Relaxed structures: amorphous Co72Zr18B10

A learned potential made each cell by melting and quenching, and DFT then relaxed it at 0 K.

A cell of the glass, with its volume free (10 B, 72 Co and 18 Zr atoms), relaxed in r2SCAN:
100
Lattice="10.7214 0 0 0 10.7214 0 0 0 10.7214" pbc="T T T"
Co 5.146 6.311 0.203
Co 7.164 0.41 0.257
Zr 5.56 2.898 0.389
B 5.169 0.259 0.769
Co 3.449 1.342 0.764
Co 10.698 5.422 0.947
Co 3.229 7.68 0.921
Co 7.294 7.354 0.98
Co 1.849 3.144 1.216
Zr 9.976 2.832 1.323
B 9.286 6.807 1.541
Co 0.655 7.828 1.471
Zr 9.234 9.391 1.592
Co 6.222 5.258 1.932
Co 2.021 5.859 1.949
Zr 1.331 0.042 1.977
Co 6.593 9.621 1.995
Co 4.051 9.887 2.001
Co 5.206 7.677 2.199
Co 7.266 3.165 2.293
Co 8.236 1.092 2.359
Co 8.544 5.222 2.572
Co 5.683 1.015 2.669
B 0.715 4.227 2.734
Co 3.297 1.73 2.881
Co 4.194 5.717 2.929
Co 4.937 3.32 3.14
Co 2.635 4.095 3.314
Co 1.073 2.267 3.531
Zr 7.506 7.353 3.63
Zr 2.671 8.24 3.565
Zr 10.666 6.489 3.676
Co 10.102 0.704 3.76
Co 10.531 9.143 3.953
Co 5.433 9.226 3.966
Zr 9.316 3.22 4.194
Co 3.757 0.071 4.304
Zr 7.86 10.277 4.472
Co 6.882 2.086 4.552
Zr 6.387 4.713 4.647
B 4.885 1.776 4.693
Co 4.699 7.031 4.807
Co 1.608 10.625 5.033
Co 2.974 2.413 5.074
Co 0.908 4.164 5.066
Co 3.874 4.522 5.234
Co 2.265 6.081 5.237
Co 8.97 5.426 5.356
Co 9.052 7.907 5.717
Co 5.763 0.222 5.789
Co 1.109 8.389 5.786
Co 0.521 1.697 5.928
Co 4.098 9.19 5.942
Co 8.841 1.439 6.084
B 2.946 7.652 6.102
Co 6.37 8.479 6.114
Co 10.111 10.223 6.157
Co 5.396 2.829 6.404
Co 7.821 3.534 6.447
Co 0.095 6.106 6.434
Co 7.134 6.389 6.419
B 1.853 3.074 6.506
Co 10.142 3.592 6.982
Zr 3.534 0.925 7.179
Zr 4.534 6.141 7.224
Co 7.956 9.758 7.208
Co 3.507 3.678 7.505
Co 1.42 4.682 7.628
Co 2.592 9.032 7.711
Co 1.968 6.857 7.757
Co 8.829 5.518 7.894
Co 0.982 10.675 7.928
Zr 6.998 1.339 8.003
Zr 10.321 8.243 7.996
Co 5.196 9.463 8.009
Co 9.793 1.432 8.24
Co 1.32 2.356 8.266
Co 6.699 4.093 8.323
B 8.665 3.378 8.458
B 4.977 2.674 8.562
Zr 6.957 7.461 8.841
Co 0.014 5.857 9.154
Co 3.839 7.569 9.326
B 6.662 9.944 9.305
Co 4.861 4.694 9.359
Co 8.712 9.83 9.365
Co 5.101 0.715 9.547
Co 10.417 3.586 9.51
Co 3.225 2.538 9.608
Co 1.469 7.639 9.99
Zr 3.019 10.035 10.047
Zr 2.455 5.069 10.108
Co 8.075 2.497 10.168
Co 0.3 9.693 10.195
Co 1.144 1.428 10.324
Co 9.533 7.511 10.387
Co 9.649 0.805 10.567
Zr 8.121 5.054 10.593
Co 5.431 9.03 10.678
B 7.458 9.053 10.67

A cell of the glass, with its volume free (10 B, 72 Co and 18 Zr atoms), relaxed in r2SCAN:
100
Lattice="10.6892 0 0 0 10.6892 0 0 0 10.6892" pbc="T T T"
Co 4.22 6.524 0.062
B 3.581 1.695 0.184
Co 1.941 0.143 0.317
Co 4.433 10.595 0.446
Co 1.52 2.555 0.503
Co 10.473 6.32 0.539
Co 6.389 5.547 0.762
Co 5.88 8.454 0.903
Co 6.903 0.141 1.016
B 6.341 3.535 0.954
Zr 3.805 4.084 1.112
Co 8.225 7.258 1.103
Co 3.409 8.6 1.208
Zr 0.584 8.792 1.372
Co 9.998 2.932 1.619
Co 2.296 6.558 1.642
Co 5.258 1.887 1.684
Co 8.847 9.517 1.8
Co 7.693 2.13 1.921
Co 0.831 4.703 1.866
Co 2.923 1.42 2.091
Zr 8.402 4.826 2.188
Zr 5.203 6.789 2.809
Zr 0.118 0.94 2.906
Co 5.91 3.983 2.917
Co 10.55 6.644 2.906
Co 7.017 8.875 3.038
Co 2.193 10.117 2.963
Zr 4.79 10.28 3.024
Co 1.729 3.134 3.239
Co 3.081 5.233 3.396
B 10.459 3.666 3.498
Co 8.14 0.209 3.596
Co 4.069 2.73 3.619
Co 8.424 7.169 3.713
Co 6.337 1.712 3.848
Co 10.449 9.05 3.813
Co 8.92 2.494 4.006
Zr 2.24 7.806 4.106
B 7.357 3.537 4.439
B 4.783 4.917 4.482
Co 0.982 5.105 4.476
Co 2.225 1.353 4.636
Co 9.319 4.967 4.589
Co 6.842 5.464 4.586
B 4.606 8.41 4.845
B 1.27 10.207 4.753
Co 6.442 7.667 5.103
Co 6.044 10.092 5.159
Co 10.15 0.426 5.333
Co 3.021 3.87 5.329
Co 10.435 7.029 5.25
Co 3.368 9.965 5.434
Co 4.369 1.464 5.539
Co 5.635 3.448 5.517
Co 4.133 6.512 5.487
Zr 8.472 9.137 5.613
Zr 0.181 2.83 5.937
Zr 7.493 1.457 6.165
Co 8.357 6.493 6.182
Co 0.667 8.925 6.27
Co 8.15 4.022 6.362
B 5.079 0.087 6.693
Co 1.576 0.303 6.767
Zr 1.939 6.123 6.84
Co 10.178 5.198 6.949
Co 4.991 8.67 6.864
Zr 6.056 5.578 7.039
Co 2.626 2.349 7.089
Co 3.858 4.344 7.43
Co 2.768 8.668 7.365
Co 9.89 7.646 7.589
Co 5.11 2.252 7.692
Co 7.089 7.891 7.715
Zr 9.741 0.05 7.819
Co 6.512 10.267 7.872
Co 7.094 3.265 8.253
Co 1.272 3.985 8.322
Co 4.205 6.778 8.26
Co 9.409 2.8 8.391
Zr 3.57 0.292 8.667
Co 0.997 1.705 8.836
Co 0.202 6.023 8.963
Co 1.061 9.898 9.029
Co 7.54 1.138 9.184
B 3.352 5.197 9.218
Zr 8.414 5.606 9.3
Co 3.245 3.051 9.386
Co 4.915 8.781 9.391
Co 5.4 4.516 9.465
Co 6.271 6.891 9.629
Zr 2.167 7.671 9.698
B 5.926 0.006 9.844
Co 10.193 8.247 9.792
Zr 7.842 9.075 9.88
Co 5.559 2.12 10.126
Co 10.419 3.87 10.201
Co 1.805 5.05 10.448
Co 7.947 3.26 10.483
Zr 9.739 0.937 10.684

A cell of the glass, with its volume free (10 B, 72 Co and 18 Zr atoms), relaxed in r2SCAN:
100
Lattice="10.7288 0 0 0 10.7288 0 0 0 10.7288" pbc="T T T"
Co 7.424 1.405 0.163
Zr 8.148 9.568 0.246
Zr 5.007 10.648 0.157
Co 0.179 6.014 0.31
Zr 9.736 2.771 0.455
Co 6.666 4.497 0.544
Co 4.606 6.59 0.693
B 5.957 8.277 0.747
Co 2.022 10.601 0.692
Co 3.535 1.948 0.815
Co 3.273 8.631 0.782
Zr 2.012 4.291 1.276
Co 4.569 3.904 1.412
Co 8.824 6.345 1.388
Co 10.309 0.539 1.477
Co 2.006 6.801 1.602
Co 5.792 2.001 1.734
Zr 0.064 8.495 1.815
Co 7.587 8.285 2.197
Co 1.556 1.913 2.332
Co 8.42 4.263 2.257
Co 6.491 10.523 2.274
Co 8.156 1.628 2.429
Co 5.079 8.703 2.444
Co 3.713 0.244 2.529
Zr 6.245 6.23 2.548
B 3.747 7.226 2.513
Co 10.332 3.151 2.929
Co 10.564 5.628 2.876
Co 1.256 10.501 2.992
Co 3.761 5.314 3.072
Co 6.41 3.698 3.248
Co 2.682 8.821 3.262
Co 9.159 7.403 3.706
Co 10.31 1.035 3.932
Zr 3.812 2.674 3.904
Co 1.652 4.185 3.854
Co 6.186 1.425 4.033
Co 1.747 6.716 4.042
Zr 8.247 10.104 4.098
B 1.214 2.248 4.345
Co 8.399 2.517 4.541
Co 4.342 7.3 4.506
Co 6.648 7.922 4.563
Zr 4.87 10.094 4.741
Zr 8.17 5.238 4.921
Co 5.462 5.329 5.046
Co 2.233 0.505 5.101
Co 10.41 3.707 5.106
Zr 0.338 9.057 5.094
Co 3.154 5.248 5.39
Co 6.208 3.22 5.613
Co 10.435 6.35 5.641
B 1.205 5.012 5.724
Co 2.846 8.563 5.655
Co 8.598 8.009 5.908
Co 2.133 2.972 5.988
Co 4.448 1.682 6.443
Zr 10.591 1.452 6.486
Zr 7.229 1.126 6.586
Co 6.638 9.312 6.642
Co 6.425 6.963 6.679
Co 1.705 6.899 6.757
B 2.413 1.172 7.043
Co 8.576 3.384 6.975
Co 4.496 4.182 7.049
Co 4.087 6.713 6.989
Co 3.594 10.202 7.069
Co 9.143 10.11 7.194
Co 10.674 4.362 7.298
Co 6.766 4.733 7.286
Co 8.837 6.18 7.414
Co 1.321 9.828 7.412
Co 2.256 4.711 7.641
Co 10.354 8.212 7.707
B 2.956 8.327 7.731
B 3.287 2.737 7.758
Co 5.244 0.184 8.317
Co 1.378 2.447 8.308
Co 7.992 8.322 8.329
B 7.142 6.474 8.544
Co 0.295 6.255 8.555
B 10.172 2.84 8.659
Co 8.561 1.762 8.817
Co 7.327 10.583 8.855
Co 5.417 5.618 8.999
Zr 5.321 8.287 8.966
Co 3.175 1.088 9.086
Zr 5.729 2.749 9.157
Co 2.856 9.495 9.346
Zr 10.722 0.162 9.448
Zr 8.652 4.758 9.456
Zr 2.745 6.458 9.549
Co 3.254 3.624 9.601
Co 0.769 4.233 9.637
Co 9.428 7.424 9.907
Co 0.94 8.332 10.05
B 4.58 4.826 10.484
Co 1.431 2.044 10.616
Co 7.081 6.895 10.561

A cell of the glass, with its volume free (10 B, 72 Co and 18 Zr atoms), relaxed in r2SCAN:
100
Lattice="10.7059 0 0 0 10.7059 0 0 0 10.7059" pbc="T T T"
Zr 2.736 2.16 0.093
Co 9.231 6.791 0.084
Co 4.746 8.566 0.102
Co 2.882 6.744 0.267
Zr 7.254 4.587 0.527
Co 5.319 6.309 0.621
Co 10.04 4.836 0.729
Co 0.4 2.762 0.792
Co 6.996 1.795 0.922
B 9.209 1.629 1.036
Co 1.934 8.672 1.06
Co 2.12 4.577 1.191
Co 8.487 10.481 1.199
Co 3.429 10.409 1.31
Co 0.866 6.442 1.609
Zr 7.028 7.724 1.817
Co 5.786 10.062 1.827
Zr 10.065 8.562 1.949
Co 4.738 1.671 1.995
Co 8.884 3.315 2.066
Zr 4.535 4.446 2.379
Co 9.201 5.938 2.534
Zr 3.868 7.923 2.701
B 2.92 1.069 2.775
Co 0.335 4.228 2.762
Co 1.738 10.022 2.841
Zr 0.279 1.436 2.89
Co 6.696 2.93 3.015
Co 2.481 2.979 2.972
Co 7.057 5.345 3.054
Co 8.468 1.26 3.249
Co 8.08 9.644 3.252
Co 6.288 0.646 3.642
Co 2.206 5.318 3.593
Co 1.286 7.706 3.588
Co 4.13 10.422 3.751
Co 6.096 9.016 4.231
Co 4.536 2.222 4.349
Co 5.567 6.685 4.32
Co 10.54 9.759 4.293
Co 0.027 5.956 4.413
Zr 9.047 3.903 4.623
Co 2.218 0.959 4.787
Co 1.052 3.239 4.888
Co 6.097 4.276 4.917
Zr 8.281 7.093 4.861
Co 2.262 9.264 4.942
Co 3.004 6.848 5.036
Co 3.698 4.244 5.132
Co 7.218 2.18 5.233
Co 10.064 1.453 5.402
Co 4.369 8.608 5.72
Zr 8.375 10.222 5.677
Co 0.166 7.897 5.865
Zr 5.365 0.451 6.225
B 1.071 1.821 6.414
Co 0.731 10.359 6.38
Co 3.049 2.313 6.497
Zr 1.644 5.127 6.532
Co 6.561 8.265 6.611
Zr 5.114 5.955 6.842
Co 7.491 4.44 6.927
Co 3.088 10.356 6.933
Co 5.435 3.107 6.987
Co 9.75 5.882 7.002
Co 2.227 8.047 6.978
B 7.709 6.407 7.193
Co 7.711 1.591 7.32
Co 8.855 8.213 7.408
Zr 9.879 3.09 7.521
B 0.626 6.936 7.929
Co 9.735 0.248 7.979
B 1.677 2.947 8.122
Co 4.311 8.094 8.055
Co 7.493 10.07 8.142
Co 3.534 3.923 8.209
Co 0.247 8.991 8.207
Co 1.448 0.973 8.273
Co 4.037 1.401 8.431
Co 5.301 9.989 8.554
Co 2.651 6.55 8.655
B 9.794 7.042 8.826
B 6.321 1.131 8.898
Co 7.299 3.051 8.953
Co 5.899 4.941 9.043
Co 8.534 5.266 8.969
Zr 6.87 7.506 9.253
B 4.537 6.595 9.45
Zr 2.728 9.616 9.401
B 0.617 2.41 9.456
Zr 0.857 4.9 9.499
Co 8.325 0.94 9.735
Co 9.041 9.007 9.868
Co 5.237 2.787 9.985
Co 9.319 2.993 10.129
Co 0.633 7.688 10.106
Co 3.852 4.733 10.311
Zr 0.146 0.154 10.523
Co 4.947 0.521 10.51
Co 6.829 9.966 10.47
